Relaxed surfaces of CaSbK (P4/nmm)

Miller indices refer to the conventional cell with roughly a = 5.2 Å, c = 8.1 Å. A slab's termination, or an adsorbate's site, needn't be the most stable one. Unless it was free, the lattice is the bulk crystal's, which may come from another functional.

A (101) slab (8 Ca, 8 K and 8 Sb atoms), relaxed in r2SCAN+rVV10:
24
Lattice="5.2918 0 0 0 9.7739 0 0 0 32.3186" pbc="T T F"
K 3.969 0.215 8.205
Ca 3.969 6.083 8.358
Sb 1.323 7.578 9.097
Sb 3.969 3.306 9.727
Ca 1.323 4.721 10.515
K 1.323 0.742 11.282
K 3.969 7.223 12.244
Ca 3.969 3.328 12.826
Sb 1.323 4.753 13.713
Sb 3.969 0.457 14.13
Ca 1.323 1.906 15.05
K 1.323 7.689 15.648
K 3.969 4.442 16.671
Ca 3.969 0.451 17.268
Sb 1.323 1.9 18.189
Sb 3.969 7.378 18.605
Ca 1.323 8.803 19.493
K 1.323 4.908 20.075
K 3.969 1.615 21.036
Ca 3.969 7.41 21.804
Sb 1.323 8.825 22.592
Sb 3.969 4.553 23.221
Ca 1.323 6.048 23.961
K 1.323 2.142 24.113

A (001) slab (4 Ca, 4 K and 4 Sb atoms), relaxed in r2SCAN+rVV10:
12
Lattice="5.2918 0 0 0 5.2918 0 0 0 29.8028" pbc="T T F"
K 3.969 3.969 7.863
Sb 1.323 1.323 9.083
Ca 3.969 1.323 10.8
Ca 1.323 3.969 10.8
Sb 3.969 3.969 12.486
K 1.323 1.323 13.805
K 3.969 3.969 15.997
Sb 1.323 1.323 17.317
Ca 3.969 1.323 19.003
Ca 1.323 3.969 19.003
Sb 3.969 3.969 20.72
K 1.323 1.323 21.94

A (201) slab (10 Ca, 10 K and 10 Sb atoms), relaxed in r2SCAN+rVV10:
30
Lattice="5.2918 0 0 0 17.2658 0 0 0 28.8246" pbc="T T F"
K 3.969 1.319 8.088
Sb 3.969 4.608 8.933
Ca 1.323 6.008 9.161
Ca 3.969 14.905 9.419
Sb 1.323 16.53 9.666
K 3.969 9.362 10.647
K 1.323 2.625 11.038
Sb 3.969 12.669 11.58
Ca 3.969 5.647 11.794
Ca 1.323 14.281 11.879
Sb 1.323 7.366 12.147
K 3.969 17.171 12.835
K 1.323 10.739 13.59
Sb 3.969 3.323 13.926
Ca 1.323 4.981 14.294
Ca 3.969 13.619 14.53
Sb 1.323 15.277 14.898
K 3.969 7.861 15.235
K 1.323 1.429 15.99
Sb 3.969 11.235 16.678
Ca 3.969 4.319 16.946
Ca 1.323 12.954 17.031
Sb 1.323 5.931 17.245
K 3.969 15.975 17.787
K 1.323 9.238 18.178
Sb 3.969 2.07 19.159
Ca 1.323 3.695 19.405
Ca 3.969 12.592 19.664
Sb 1.323 13.993 19.891
K 1.323 0.016 20.737

A (212) slab (10 Ca, 10 K and 10 Sb atoms), relaxed in r2SCAN+rVV10:
30
Lattice="9.7739 0 0 -2.8651 11.4807 0 0 0 25.8823" pbc="T T F"
K 7.118 9.903 8.094
Sb 7.678 1.087 8.44
Ca 3.275 9.95 8.363
Ca 4.902 1.626 9.295
Sb 0.396 10.516 9.545
K 7.342 4.715 9.731
Sb 4.74 7.861 10.121
K 0.67 1.881 10.217
Ca 3.224 5.272 10.383
Ca 1.821 8.392 11.316
Sb 0.415 5.581 11.648
K 4.508 11.324 11.942
Sb 4.629 3.091 12.013
K -2.077 8.485 11.986
Ca 3.351 0.211 12.404
Ca 1.872 3.531 13.478
Sb 0.593 0.652 13.869
K 7.623 3.899 13.94
K 4.434 6.739 13.896
Sb 1.942 9.642 14.235
Ca 0.536 6.831 14.566
Ca -0.867 9.951 15.499
K 4.553 1.861 15.665
Sb 7.391 7.362 15.761
K 4.789 10.509 16.151
Sb 1.961 4.707 16.337
Ca 0.321 2.116 16.588
Sb 7.318 2.656 17.442
Ca -0.918 5.273 17.52
K 5.014 5.32 17.789

A (100) slab (6 Ca, 6 K and 6 Sb atoms), relaxed in r2SCAN+rVV10:
18
Lattice="5.2918 0 0 0 8.2174 0 0 0 28.7895" pbc="T T F"
Ca 3.969 7.548 7.765
Sb 1.323 6.166 7.988
K 1.323 2.81 8.092
Sb 3.969 1.44 10.236
Ca 1.323 7.978 10.431
K 3.969 4.985 10.573
Ca 3.969 8.163 13.034
K 1.323 2.939 13.073
Sb 1.323 6.466 13.2
Sb 3.969 1.752 15.589
K 3.969 5.278 15.716
Ca 1.323 0.054 15.756
K 1.323 3.232 18.216
Ca 3.969 0.239 18.358
Sb 1.323 6.777 18.554
K 3.969 5.408 20.698
Sb 3.969 2.052 20.802
Ca 1.323 0.669 21.024

A (103) slab (10 Ca, 10 K and 10 Sb atoms), relaxed in r2SCAN+rVV10:
30
Lattice="5.2918 0 0 0 17.8761 0 0 0 27.0784" pbc="T T F"
Ca 3.969 2.442 7.941
K 1.323 14.584 7.888
Sb 3.969 17.265 7.958
Ca 1.323 0.274 9.297
Sb 1.323 3.447 9.32
K 3.969 5.794 9.811
K 1.323 9.963 10.293
Sb 3.969 12.66 10.322
Ca 3.969 15.784 10.627
Ca 1.323 13.474 11.847
K 3.969 1.529 11.9
Sb 1.323 16.589 12.124
Sb 3.969 8 12.509
K 1.323 4.78 12.668
Ca 3.969 11.123 13.034
Ca 1.323 8.686 14.045
K 3.969 15.029 14.41
Sb 1.323 11.809 14.57
Sb 3.969 3.22 14.954
K 1.323 0.404 15.178
Ca 3.969 6.336 15.231
Ca 1.323 4.025 16.451
Sb 1.323 7.15 16.756
K 3.969 9.847 16.785
K 1.323 14.016 17.267
Ca 3.969 1.659 17.781
Sb 3.969 16.362 17.759
Sb 1.323 2.544 19.12
Ca 1.323 17.368 19.137
K 3.969 5.226 19.191

A (102) slab (10 Ca, 10 K and 10 Sb atoms), relaxed in r2SCAN+rVV10:
30
Lattice="5.2918 0 0 0 13.3992 0 0 0 30.164" pbc="T T F"
Ca 3.969 12.27 7.739
Sb 3.969 9.26 8.215
K 1.323 6.705 8.541
Sb 1.323 0.084 8.944
K 3.969 2.492 8.949
Ca 1.323 10.355 9.416
Ca 3.969 8.208 11.09
Sb 3.969 5.046 11.265
K 3.969 12.023 11.819
K 1.323 2.028 11.988
Sb 1.323 9.213 12.408
Ca 1.323 6.078 12.609
Ca 3.969 3.994 14.236
Sb 3.969 0.872 14.576
K 3.969 7.951 15.003
K 1.323 11.347 15.161
Sb 1.323 5.027 15.588
Ca 1.323 1.905 15.928
Ca 3.969 13.221 17.555
Sb 3.969 10.085 17.756
K 3.969 3.871 18.176
K 1.323 7.276 18.345
Sb 1.323 0.853 18.899
Ca 1.323 11.091 19.074
Ca 3.969 8.943 20.748
K 1.323 3.407 21.215
Sb 3.969 5.815 21.22
K 3.969 12.594 21.623
Sb 1.323 10.039 21.949
Ca 1.323 7.028 22.425

A (111) slab (10 Ca, 10 K and 10 Sb atoms), relaxed in r2SCAN+rVV10:
30
Lattice="7.4837 0 0 3.7419 9.0293 0 0 0 31.1851" pbc="T T F"
Sb 7.484 0.834 8.029
K 3.742 2.023 8.118
Ca 5.453 7.559 8.765
Ca 9.514 7.559 8.765
K 7.484 3.83 9.508
Sb 3.742 5.135 9.785
Sb 7.484 8.146 11.017
K 7.484 0.423 11.748
Ca 5.598 5.925 12.175
Ca 9.369 5.925 12.175
K 3.742 2.358 12.509
Sb 7.484 3.633 13.218
Sb 3.742 6.717 14.596
K 7.484 7.852 15.173
Ca 1.889 4.377 15.593
Ca 5.595 4.377 15.593
K 7.484 0.902 16.012
Sb 3.742 2.037 16.589
Sb 7.484 5.122 17.967
K 3.742 6.397 18.676
Ca 1.885 2.829 19.01
Ca 5.598 2.829 19.01
K 7.484 8.331 19.437
Sb 7.484 0.609 20.168
Sb 3.742 3.619 21.4
K 7.484 4.924 21.677
Ca 2.03 1.196 22.42
Ca 5.453 1.196 22.42
K 3.742 6.732 23.067
Sb 7.484 7.92 23.156
